Relaxed structures from a DFT study of a Si vacancy near the interface of SiO2 on Si(001) (model 3)

They can include metastable forms and reference structures, such as a clean host or a free molecule. Learned potentials proposed many of the starting structures, and made any amorphous part.

A periodic cell (H12O138Si265, charge -1, net moment 1 μB), relaxed in HSE06:
415
Lattice="10.8886 10.8886 0 -10.8886 10.8886 0 0.5359 0.1607 30.0152" pbc="T T T"
O 2.329 8.656 0.07
O -8.072 8.171 0.183
O -2.57 2.738 0.266
O -2.469 13.456 0.272
H 2.13 13.728 0.539
Si 3.702 9.457 0.574
Si 4.407 14.968 0.607
Si 1.669 17.968 0.638
Si -6.926 9.268 0.668
Si -9.588 12.172 0.739
Si -6.311 14.862 0.709
Si 7.393 7.393 0.79
Si -3.323 7.491 0.795
Si -3.395 12.192 0.798
Si 1.451 12.459 0.842
Si 7.247 12.482 0.784
Si -1.764 19.992 0.768
Si -1.499 3.856 0.869
Si -1.458 14.627 0.857
Si -5.274 8.135 1.939
Si 5.426 8.235 1.851
Si 2.822 16.264 1.861
Si 3.013 5.201 2.01
Si -2.663 5.562 1.981
Si -0.45 8.745 1.998
Si -8.051 10.894 1.984
Si -2.605 16.389 1.962
Si 0.079 19.083 1.981
Si -2.241 10.522 2.127
Si 8.278 10.854 2.101
Si 2.788 11.002 2.085
Si -5.03 13.457 2.096
Si 5.674 13.674 2.079
Si 0.03 2.639 2.151
Si -0.033 13.499 2.279
Si -6.679 6.754 3.266
Si 4.2 6.787 3.277
Si -1.242 6.883 3.303
Si 6.76 9.567 3.345
Si -6.639 12.236 3.341
Si 1.471 14.972 3.347
Si 1.479 4.048 3.358
Si -3.917 4.173 3.428
Si -3.994 9.514 3.366
Si -9.441 9.558 3.356
Si 1.362 9.607 3.356
Si 4.237 12.314 3.382
Si -3.905 15.023 3.419
Si -1.198 17.659 3.366
Si 9.621 12.172 3.508
Si -1.318 12.133 3.596
Si 2.793 8.179 4.619
Si 2.845 19.028 4.644
Si -2.659 19.056 4.641
Si -5.352 5.471 4.743
Si 0.152 5.515 4.666
Si -2.639 8.148 4.734
Si -5.299 10.9 4.741
Si -8.023 13.593 4.709
Si 2.845 13.65 4.736
Si -5.339 16.359 4.715
Si -2.607 2.743 4.766
Si 5.53 10.935 4.776
Si -2.609 13.64 4.818
Si 0.15 16.329 4.75
Si 0.131 21.74 4.804
Si 0.146 10.89 4.887
Si -1.201 4.117 6.048
Si -6.691 9.507 6.039
Si 4.149 9.523 6.044
Si -3.981 6.811 6.112
Si 1.503 6.826 6.06
Si -1.273 9.502 6.123
Si -9.389 12.244 6.095
Si -3.993 12.281 6.13
Si 1.507 12.29 6.143
Si 6.918 12.28 6.118
Si -6.692 14.988 6.068
Si -1.204 14.974 6.125
Si 4.199 15.001 6.104
Si -3.966 17.71 6.072
Si 1.505 17.711 6.075
Si -1.292 20.384 6.073
Si 0.134 2.738 7.43
Si -2.59 5.434 7.426
Si 2.848 5.465 7.436
Si 0.116 8.149 7.439
Si 5.541 8.189 7.417
Si -8.04 10.867 7.427
Si 8.279 10.893 7.448
Si -2.597 16.343 7.433
Si 0.101 19.042 7.42
Si -5.343 8.185 7.452
Si -2.614 10.903 7.465
Si 2.841 10.885 7.455
Si -5.345 13.643 7.458
Si 0.135 13.624 7.5
Si 5.557 13.636 7.458
Si 2.845 16.359 7.466
Si 1.495 4.087 8.791
Si -1.231 6.784 8.79
Si 4.209 6.825 8.807
Si 1.463 9.524 8.796
Si 6.897 9.547 8.795
Si -3.991 9.554 8.813
Si -6.705 12.263 8.776
Si -1.249 12.255 8.836
Si 4.201 12.262 8.789
Si 9.65 12.262 8.801
Si -3.956 14.989 8.802
Si 1.499 14.986 8.829
Si 6.944 14.978 8.806
Si -1.233 17.685 8.793
Si 4.205 17.716 8.833
Si 1.461 20.41 8.779
Si -2.611 8.153 10.115
Si 8.272 8.158 10.114
Si 2.856 2.73 10.157
Si 0.129 5.427 10.15
Si 5.584 5.462 10.162
Si 2.831 8.186 10.167
Si -5.357 10.94 10.153
Si 0.12 10.877 10.173
Si 5.545 10.931 10.156
Si 11.012 10.886 10.152
Si -2.615 13.629 10.189
Si 2.868 13.617 10.17
Si 8.284 13.615 10.184
Si 0.124 16.33 10.164
Si 5.591 16.344 10.166
Si 2.817 19.078 10.174
Si -1.223 4.089 11.531
Si 4.234 4.091 11.518
Si -3.937 6.816 11.522
Si 1.494 6.774 11.509
Si 6.95 6.817 11.52
Si -1.273 9.496 11.482
Si 9.616 9.506 11.472
Si -6.719 9.595 11.51
Si 4.179 9.589 11.51
Si -9.384 12.245 11.5
Si 1.508 12.242 11.506
Si -4.026 12.295 11.54
Si 6.876 12.284 11.544
Si -1.229 14.985 11.536
Si 4.243 14.977 11.527
Si 1.486 17.671 11.524
Si 0.159 2.708 12.844
Si 0.066 8.094 12.821
Si -5.328 8.225 12.798
Si 5.566 8.223 12.802
Si -2.684 10.846 12.794
Si 8.215 10.841 12.807
Si 0.156 13.598 12.84
Si 0.055 18.992 12.827
Si 2.902 5.45 12.88
Si -2.578 5.454 12.905
Si -8.054 10.93 12.935
Si 2.841 10.926 12.935
Si -2.583 16.346 12.91
Si 2.9 16.338 12.88
Si -5.342 13.671 12.978
Si 5.555 13.664 12.979
Si -1.299 12.204 14.049
Si 1.427 9.443 14.119
Si 9.601 12.203 14.061
Si 1.421 20.338 14.122
Si 1.552 4.052 14.206
Si 4.272 6.892 14.19
Si -4.019 9.53 14.231
Si 6.875 9.521 14.24
Si 1.55 14.938 14.204
Si 4.266 17.781 14.187
Si -1.235 6.793 14.307
Si 6.96 15.05 14.328
Si -3.934 15.053 14.33
Si -1.245 17.686 14.316
Si -6.704 12.302 14.366
Si 4.189 12.298 14.367
Si -0.015 10.76 15.372
Si 10.874 10.755 15.391
Si 2.814 8.179 15.508
Si -2.52 13.564 15.507
Si 8.373 13.564 15.51
Si 2.805 19.067 15.507
Si 0.208 5.391 15.563
Si -5.136 5.765 15.634
Si 5.756 5.767 15.646
Si -2.644 8.197 15.614
Si 8.23 8.183 15.642
Si 0.204 16.277 15.557
Si 3.028 2.976 15.74
Si -5.318 10.907 15.659
Si 5.574 10.9 15.659
Si 3.026 13.863 15.739
O 1.044 0.862 16.145
O 1.043 11.779 16.098
Si -0.785 3.651 16.754
Si 4.204 4.633 16.846
Si -0.793 14.543 16.754
Si 4.201 15.523 16.844
Si 1.782 6.564 16.861
Si -6.889 9.63 16.872
Si 4.004 9.631 16.882
Si -1.506 9.761 16.876
Si 9.377 9.75 16.887
Si -3.635 12.049 16.904
Si 7.256 12.042 16.898
Si 1.773 17.449 16.86
Si 0.814 2.024 17.247
O 2.328 2.618 17.234
Si -3.983 7.135 17.229
Si 0.808 12.91 17.231
O 2.322 13.505 17.232
Si 6.893 7.125 17.273
O 2.999 5.61 17.402
O -2.554 10.915 17.408
O 8.335 10.912 17.413
O 2.996 16.5 17.399
H -7.794 10.56 17.6
H 3.09 10.567 17.593
H -1.191 4.043 18.115
O -5.886 14.901 18.12
H -1.215 14.943 18.108
O 4.994 14.897 18.119
O 1.059 7.216 18.165
O -0.913 8.993 18.198
O -4.147 12.901 18.201
O 6.73 12.891 18.188
O 1.036 18.084 18.164
O -0.92 19.875 18.213
Si -5.508 8.54 18.362
Si 5.359 8.533 18.394
O 0.316 1.296 18.6
O 0.308 12.137 18.559
O -3.351 4.455 18.862
O -1.337 6.436 18.905
Si -0.285 7.678 18.914
Si -4.603 14.296 18.876
Si 6.292 14.296 18.853
O -3.36 15.345 18.931
Si -0.291 18.562 18.933
O -1.355 17.331 18.969
Si -2.91 6.014 19.09
O -4.907 9.823 19.216
Si -2.925 16.906 19.164
O 5.981 9.802 19.253
O -6.09 7.513 19.511
O 4.742 7.521 19.541
Si 0.034 12.12 20.145
Si 0.025 1.243 20.179
O 0.139 8.116 20.411
O -5.094 14.006 20.371
O 5.838 14.015 20.36
O 0.166 19.013 20.415
O 9.322 12.042 20.52
O -1.554 12.066 20.504
O -3.155 6.294 20.683
Si -5.239 10.397 20.699
Si 5.654 10.382 20.735
O -10.19 10.763 20.742
O 0.689 10.752 20.731
O -6.238 11.662 20.74
O 0.683 13.467 20.72
O 0.642 2.582 20.805
O 4.69 11.672 20.763
O -3.168 17.185 20.763
O 3.271 13.822 21.041
Si -6.291 7.656 21.116
Si 4.551 7.659 21.149
O -7.657 13.815 21.087
Si -6.185 13.202 21.239
Si 4.742 13.221 21.233
O -3.854 10.898 21.336
Si 0.025 9.414 21.365
O 7.046 10.842 21.388
O 1.614 15.829 21.435
Si 0.056 20.306 21.376
O 1.581 4.937 21.517
O 3.041 7.224 21.514
O -5.957 9.193 21.518
O 4.897 9.196 21.547
O 3.08 18.115 21.452
O -1.555 9.69 21.599
O 9.365 9.678 21.636
Si -2.297 11.126 21.606
Si 8.602 11.102 21.638
Si 1.803 14.211 21.601
Si 1.774 3.319 21.676
O -5.321 6.693 21.965
O 5.522 6.692 21.989
Si -3.832 6.103 22.146
Si -3.886 16.99 22.212
Si 2.388 16.941 22.318
Si 2.347 6.059 22.394
O -3.873 4.552 22.628
O -3.95 15.435 22.672
O 0.747 9.139 22.771
O -5.646 13.346 22.758
O 5.271 13.393 22.752
O 0.806 20.024 22.767
O -2.135 11.808 23.049
O 8.774 11.8 23.072
O 1.554 13.696 23.106
O 3.539 16.114 23.094
O 1.547 2.799 23.184
O 3.487 5.231 23.186
O -3.087 6.962 23.298
O 1.449 17.589 23.449
O -3.2 17.823 23.424
O 1.394 6.723 23.505
Si -4.692 14.336 23.614
Si 6.251 14.375 23.591
H 1.972 14.137 23.849
H 1.937 3.253 23.935
Si 0.689 18.922 23.937
Si 0.681 8.087 23.991
O -0.833 18.508 24.156
O -0.828 7.721 24.349
O -3.649 13.424 24.436
O 7.262 13.439 24.431
Si -2.765 12.074 24.502
Si 8.169 12.102 24.528
Si 3.972 16.011 24.638
Si 3.945 5.092 24.719
Si -2.294 7.192 24.692
O -5.59 15.115 24.708
O 5.372 15.22 24.652
Si -2.256 18.068 24.72
O -3.668 10.793 24.945
O 7.303 10.812 25.025
H 3.378 10.271 25.119
O 4.204 6.544 25.345
O 1.382 8.729 25.282
O 2.774 15.154 25.316
O 4.112 17.477 25.279
O 1.284 19.517 25.293
O 2.725 4.316 25.45
O -2.224 5.768 25.472
O -1.518 12.326 25.492
O 9.431 12.385 25.493
O -2.127 16.672 25.547
O -2.962 8.331 25.635
O 8.139 8.383 25.703
O 5.641 8.728 25.73
O -5.461 8.855 25.724
H -8.106 10.595 25.83
Si -4 9.541 25.927
Si 7.026 9.534 25.989
Si 2.519 9.569 26.077
O 0.808 13.627 26.112
O 0.76 2.838 26.339
Si 4.685 7.626 26.441
Si -6.351 7.673 26.404
Si -8.782 9.437 26.426
Si -0.653 13.098 26.606
Si 2.088 14.474 26.61
Si -0.726 2.278 26.699
Si 2.047 3.704 26.787
O 3.393 8.472 26.934
O -1.624 3.593 27.015
Si -1.967 5.18 26.964
O -7.672 8.388 27.007
O 1.858 10.687 27.04
O -1.484 14.445 27.004
Si -1.87 16.027 27.012
O 3.185 13.516 27.291
O -3.949 10.141 27.432
O -7.75 13.593 27.438
O 5.321 15.061 27.377
O -5.524 6.848 27.529
O 6.953 10.131 27.502
O -5.525 14.996 27.486
O -0.724 6.025 27.576
O 5.436 6.787 27.619
O 5.451 12.331 27.643
O 1.676 15.634 27.643
O 1.083 20.855 27.562
O -0.656 16.863 27.707
O 1.676 4.93 27.776
O -3.305 5.415 27.819
O -0.361 11.974 27.754
O -5.491 12.291 27.799
O 10.332 12.07 27.885
O -3.23 16.215 27.854
Si 4.644 13.7 27.953
Si -6.272 13.678 28.081
Si 6.005 16.359 28.096
Si -4.804 16.284 28.171
Si 0.887 11.059 28.283
Si -4.704 11.059 28.533
Si 6.144 11.131 28.499
Si 0.492 5.697 28.596
Si 11.019 10.771 28.593
Si 0.609 16.374 28.599
O 0.515 9.623 28.941
O 9.922 9.744 29.209
O 1.06 7.048 29.273
O -5.767 10.149 29.34
O 5.008 10.283 29.293
O 1.389 17.582 29.326
H -3.247 7.268 29.441
O 1.61 11.94 29.415
H -3.171 18.184 29.362
O -3.595 11.699 29.512
O 7.176 11.838 29.511
O 4.546 13.932 29.546
O -0.065 4.638 29.668
O -6.393 13.929 29.671
O 0.034 15.305 29.655
O 5.71 16.241 29.683
H 2.4 2.383 29.783
O -5.02 16.154 29.777
Si 1.23 8.534 29.943
O -9.923 11.249 29.882

A periodic cell (H12O138Si265, charge -2), relaxed in HSE06:
415
Lattice="10.8886 10.8886 0 -10.8886 10.8886 0 0.5359 0.1607 30.0152" pbc="T T T"
O 2.322 8.701 0.031
O -8.074 8.171 0.19
O -2.556 2.742 0.278
O -2.475 13.459 0.279
Si 3.705 9.451 0.573
H 2.141 13.731 0.576
Si 4.402 14.966 0.614
Si 1.665 17.971 0.647
Si 1.29 1.286 0.745
Si -6.931 9.272 0.678
Si 7.378 7.393 0.801
Si -3.327 7.489 0.793
Si -3.422 12.212 0.818
Si 7.258 12.487 0.787
Si -6.415 14.952 0.756
Si -1.775 19.987 0.774
Si -1.481 3.863 0.875
Si 1.454 12.461 0.855
Si -1.468 14.63 0.866
Si 2.794 5.41 1.759
Si -5.273 8.138 1.944
Si 5.402 8.208 1.869
Si 2.82 16.265 1.869
Si -2.654 5.567 1.984
Si -0.439 8.739 2.004
Si -8.053 10.902 1.99
Si -2.617 16.388 1.97
Si 0.073 19.085 1.988
Si -2.245 10.526 2.12
Si 8.279 10.855 2.107
Si 2.789 10.993 2.087
Si -5.076 13.499 2.069
Si 5.678 13.674 2.082
Si 0.064 2.673 2.167
Si -0.039 13.499 2.284
Si 4.144 6.702 3.216
Si 1.573 4.097 3.299
Si -6.678 6.756 3.27
Si -1.221 6.874 3.309
Si 6.753 9.558 3.338
Si -6.637 12.248 3.344
Si -3.91 4.174 3.427
Si -3.987 9.514 3.371
Si -9.442 9.561 3.358
Si 1.372 9.591 3.362
Si 4.239 12.309 3.382
Si -3.924 15.019 3.421
Si 1.467 14.97 3.352
Si -1.204 17.657 3.369
Si 9.636 12.185 3.494
Si -1.321 12.127 3.599
Si 0.186 5.486 4.64
Si 2.818 8.148 4.594
Si 8.225 8.166 4.644
Si 2.843 19.029 4.646
Si -5.348 5.471 4.743
Si 5.53 5.485 4.698
Si -2.629 8.142 4.73
Si -5.301 10.902 4.735
Si -8.035 13.605 4.698
Si 2.847 13.647 4.735
Si -2.599 2.741 4.763
Si 5.533 10.928 4.775
Si -2.615 13.64 4.812
Si 0.146 16.329 4.753
Si 0.13 21.747 4.804
Si 0.15 10.885 4.882
Si -1.185 4.118 6.036
Si 1.507 6.821 6.044
Si -6.689 9.509 6.038
Si 4.148 9.509 6.032
Si -3.974 6.809 6.11
Si -1.269 9.498 6.122
Si -9.38 12.247 6.091
Si -3.994 12.279 6.128
Si 1.509 12.284 6.141
Si 6.922 12.277 6.112
Si -6.688 14.984 6.059
Si -1.209 14.971 6.124
Si 4.202 14.999 6.102
Si -3.974 17.701 6.065
Si 1.504 17.71 6.076
Si -1.291 20.384 6.068
Si 0.137 2.734 7.426
Si -2.581 5.428 7.418
Si 2.851 5.462 7.426
Si 0.124 8.141 7.431
Si -5.34 8.183 7.448
Si 5.544 8.186 7.413
Si -8.042 10.866 7.426
Si 2.847 10.877 7.448
Si 8.281 10.892 7.446
Si -2.598 16.344 7.43
Si 0.1 19.043 7.419
Si -2.613 10.901 7.461
Si -5.346 13.644 7.454
Si 0.136 13.621 7.496
Si 5.561 13.633 7.455
Si 2.847 16.357 7.464
Si 1.498 4.087 8.785
Si -1.227 6.782 8.785
Si 4.209 6.821 8.801
Si 1.465 9.521 8.791
Si 6.897 9.544 8.792
Si -3.989 9.552 8.811
Si -6.703 12.261 8.773
Si -1.247 12.253 8.833
Si 4.203 12.257 8.784
Si 9.653 12.261 8.798
Si -3.955 14.987 8.8
Si 1.5 14.984 8.826
Si 6.949 14.976 8.801
Si -1.233 17.683 8.791
Si 4.207 17.715 8.831
Si 1.464 20.408 8.779
Si 0.132 5.425 10.146
Si -2.608 8.15 10.111
Si 8.274 8.157 10.112
Si 2.857 2.729 10.153
Si 5.585 5.461 10.158
Si 2.833 8.184 10.163
Si -5.356 10.938 10.151
Si 0.122 10.875 10.168
Si 5.547 10.929 10.154
Si -2.614 13.628 10.187
Si 2.87 13.614 10.165
Si 8.286 13.612 10.182
Si 0.126 16.329 10.162
Si 5.595 16.341 10.161
Si 2.818 19.075 10.174
Si 0.125 21.773 10.151
Si -1.221 4.088 11.528
Si 4.235 4.09 11.515
Si -3.935 6.815 11.519
Si 1.495 6.773 11.506
Si 6.95 6.815 11.518
Si -1.271 9.495 11.479
Si 9.618 9.504 11.471
Si -6.717 9.593 11.508
Si 4.18 9.588 11.508
Si -9.382 12.244 11.498
Si 1.51 12.24 11.503
Si -4.024 12.293 11.538
Si 6.878 12.283 11.543
Si -1.227 14.984 11.534
Si 4.245 14.975 11.523
Si 1.488 17.668 11.524
Si 0.16 2.707 12.842
Si 0.068 8.093 12.819
Si -5.326 8.223 12.796
Si 5.567 8.222 12.8
Si -2.682 10.844 12.792
Si 8.218 10.84 12.806
Si 0.158 13.597 12.838
Si 0.057 18.991 12.827
Si 2.903 5.449 12.877
Si -2.576 5.452 12.903
Si -8.052 10.929 12.933
Si 2.842 10.925 12.933
Si -2.582 16.346 12.908
Si 2.903 16.335 12.878
Si -5.341 13.67 12.976
Si 5.557 13.662 12.978
Si -1.296 12.204 14.048
Si 1.427 9.443 14.117
Si 9.603 12.203 14.06
Si 1.422 20.338 14.122
Si 1.552 4.052 14.204
Si 4.273 6.891 14.189
Si -4.017 9.529 14.229
Si 6.876 9.52 14.239
Si 1.552 14.937 14.203
Si 4.268 17.78 14.186
Si -1.234 6.793 14.306
Si 6.961 15.05 14.327
Si -3.933 15.053 14.329
Si -1.245 17.685 14.315
Si -6.703 12.302 14.364
Si 4.19 12.298 14.366
Si -0.014 10.759 15.372
Si 10.874 10.754 15.392
Si 2.813 8.179 15.507
Si -2.519 13.563 15.506
Si 8.374 13.563 15.509
Si 2.806 19.066 15.506
Si 0.209 5.391 15.562
Si -5.136 5.764 15.634
Si 5.756 5.767 15.645
Si -2.644 8.195 15.614
Si 8.229 8.181 15.642
Si 0.205 16.277 15.556
Si 3.028 2.976 15.738
Si -5.316 10.907 15.657
Si 5.575 10.9 15.658
Si 3.027 13.862 15.74
O 1.042 11.773 16.107
O 1.042 0.857 16.155
Si -0.785 3.65 16.753
Si 4.204 4.633 16.844
Si -0.793 14.542 16.753
Si 4.201 15.523 16.843
Si 1.782 6.564 16.861
Si -6.887 9.63 16.871
Si 4.004 9.631 16.88
Si 9.375 9.749 16.885
Si -1.507 9.76 16.874
Si -3.634 12.049 16.903
Si 7.257 12.042 16.897
Si 1.773 17.448 16.86
O 2.329 2.618 17.234
Si -3.984 7.136 17.231
Si 0.808 12.91 17.234
O 2.322 13.504 17.234
Si 0.815 2.025 17.25
Si 6.891 7.125 17.275
O 2.999 5.609 17.403
O -2.554 10.915 17.409
O 8.335 10.912 17.415
O 2.996 16.5 17.401
H -7.792 10.559 17.601
H 3.092 10.566 17.594
H -1.192 4.043 18.114
O -5.886 14.901 18.12
H -1.214 14.942 18.108
O 4.995 14.897 18.12
O 1.06 7.215 18.167
O -0.911 8.994 18.198
O -4.146 12.901 18.201
O 6.733 12.893 18.189
O 1.036 18.082 18.166
O -0.92 19.876 18.213
Si -5.508 8.542 18.363
Si 5.356 8.534 18.395
O 0.322 1.306 18.61
O 0.311 12.143 18.567
O -3.351 4.457 18.866
O -1.338 6.438 18.91
Si -0.285 7.679 18.915
Si -4.603 14.296 18.876
Si 6.293 14.297 18.854
O -3.36 15.346 18.933
Si -0.291 18.563 18.934
O -1.356 17.332 18.973
Si -2.911 6.017 19.094
O -4.908 9.825 19.219
Si -2.927 16.908 19.166
O 5.978 9.804 19.255
O -6.094 7.517 19.513
O 4.736 7.525 19.544
Si 0.026 1.247 20.187
Si 0.035 12.124 20.152
O 0.139 8.119 20.412
O -5.095 14.006 20.37
O 5.839 14.016 20.361
O 0.165 19.016 20.416
O 9.322 12.045 20.522
O -1.555 12.072 20.51
O -3.155 6.298 20.687
Si -5.241 10.401 20.7
Si 5.652 10.385 20.736
O -10.191 10.765 20.748
O 0.686 10.754 20.738
O -6.241 11.665 20.741
O 0.685 13.468 20.73
O 0.64 2.583 20.821
O 4.689 11.676 20.766
O -3.17 17.185 20.766
O 3.272 13.828 21.046
Si -6.294 7.66 21.118
O -7.659 13.819 21.087
Si 4.548 7.663 21.151
Si -6.186 13.205 21.241
Si 4.744 13.225 21.236
O -3.857 10.905 21.337
Si 0.02 9.415 21.369
O 7.045 10.846 21.387
O 1.612 15.832 21.446
Si 0.053 20.307 21.379
O 1.582 4.94 21.527
O 3.038 7.228 21.519
O -5.959 9.197 21.52
O 4.893 9.201 21.549
O 3.078 18.117 21.457
O -1.561 9.692 21.593
O 9.362 9.68 21.635
Si -2.3 11.129 21.61
Si 8.601 11.105 21.64
Si 1.805 14.214 21.611
Si 1.777 3.323 21.687
O -5.323 6.696 21.964
O 5.521 6.697 21.988
Si -3.833 6.11 22.151
Si -3.888 16.993 22.216
Si 2.388 16.945 22.328
Si 2.347 6.065 22.404
O -3.873 4.559 22.633
O -3.956 15.437 22.674
O 0.734 9.139 22.777
O -5.648 13.349 22.758
O 5.274 13.397 22.754
O 0.8 20.025 22.771
O -2.135 11.806 23.053
O 8.772 11.803 23.072
O 1.56 13.696 23.113
O 3.54 16.118 23.1
O 1.559 2.802 23.194
O 3.49 5.241 23.195
O -3.093 6.975 23.301
O -3.202 17.826 23.426
O 1.389 6.729 23.51
O 1.452 17.596 23.458
Si -4.696 14.339 23.619
Si 6.253 14.379 23.596
H 1.943 3.259 23.948
H 1.967 14.141 23.861
Si 0.684 18.925 23.946
Si 0.673 8.09 24.002
O -0.836 18.503 24.157
O -0.835 7.72 24.359
O -3.649 13.427 24.432
O 7.266 13.443 24.432
Si -2.766 12.076 24.507
Si 8.169 12.103 24.531
Si 3.97 16.014 24.647
Si 3.942 5.094 24.731
Si -2.305 7.197 24.701
O -5.593 15.116 24.712
O 5.369 15.22 24.656
Si -2.26 18.071 24.726
O -3.672 10.796 24.944
O 7.297 10.816 25.019
H 3.364 10.284 25.13
O 1.376 8.737 25.287
O 2.769 15.159 25.321
O 4.112 17.481 25.282
O 1.274 19.527 25.3
O 2.717 4.313 25.445
O 4.203 6.545 25.357
O -2.247 5.768 25.469
O -1.52 12.332 25.495
O 9.433 12.379 25.493
O -2.97 8.34 25.642
O -2.136 16.678 25.555
O 8.138 8.393 25.699
O 5.638 8.733 25.732
O -5.468 8.86 25.728
H -8.111 10.597 25.841
Si -4.008 9.551 25.937
Si 7.021 9.54 25.991
Si 2.511 9.577 26.09
O 0.801 13.637 26.112
O 0.755 2.838 26.343
Si -6.354 7.677 26.411
Si -8.789 9.441 26.438
Si 4.685 7.63 26.453
Si -0.659 13.107 26.614
Si 2.082 14.479 26.618
Si -0.729 2.275 26.704
Si 2.042 3.709 26.793
O 3.391 8.479 26.935
O -1.637 3.587 27.005
Si -1.976 5.175 26.961
O -7.68 8.386 27.009
O -1.494 14.452 27.004
Si -1.881 16.034 27.025
O 1.846 10.689 27.053
O 3.181 13.517 27.288
O -3.968 10.164 27.434
O -7.753 13.604 27.44
O 5.308 15.066 27.378
O -5.526 6.852 27.532
O 6.956 10.143 27.499
O -5.535 15.015 27.501
O -0.732 6.021 27.553
O 5.442 6.801 27.627
O 5.45 12.337 27.644
O 1.672 15.637 27.65
O 1.079 20.857 27.575
O -0.658 16.866 27.709
O 1.666 4.943 27.764
O -3.313 5.408 27.818
O -0.364 11.988 27.76
O -5.505 12.316 27.838
O 10.326 12.066 27.887
O -3.237 16.224 27.865
Si 4.638 13.702 27.956
Si -6.286 13.707 28.118
Si 5.999 16.36 28.102
Si -4.812 16.296 28.202
Si 0.882 11.074 28.3
Si 6.151 11.141 28.504
Si 0.485 5.713 28.586
Si 11.007 10.769 28.607
Si -4.716 11.076 28.551
Si 0.604 16.376 28.609
O 0.496 9.654 28.971
O 1.03 7.088 29.218
O 9.909 9.736 29.21
O -5.774 10.148 29.345
O 5.025 10.291 29.302
O 1.387 17.583 29.332
H -3.266 7.252 29.447
O 1.616 11.974 29.411
H -3.165 18.186 29.369
O -3.596 11.697 29.525
O 7.189 11.858 29.502
O 4.54 13.934 29.548
O -0.082 4.656 29.653
O -6.433 13.98 29.693
O 0.026 15.306 29.659
O 5.702 16.241 29.686
H 2.393 2.35 29.76
O -5.02 16.174 29.799
Si 1.231 8.541 29.943
O -9.948 11.243 29.903
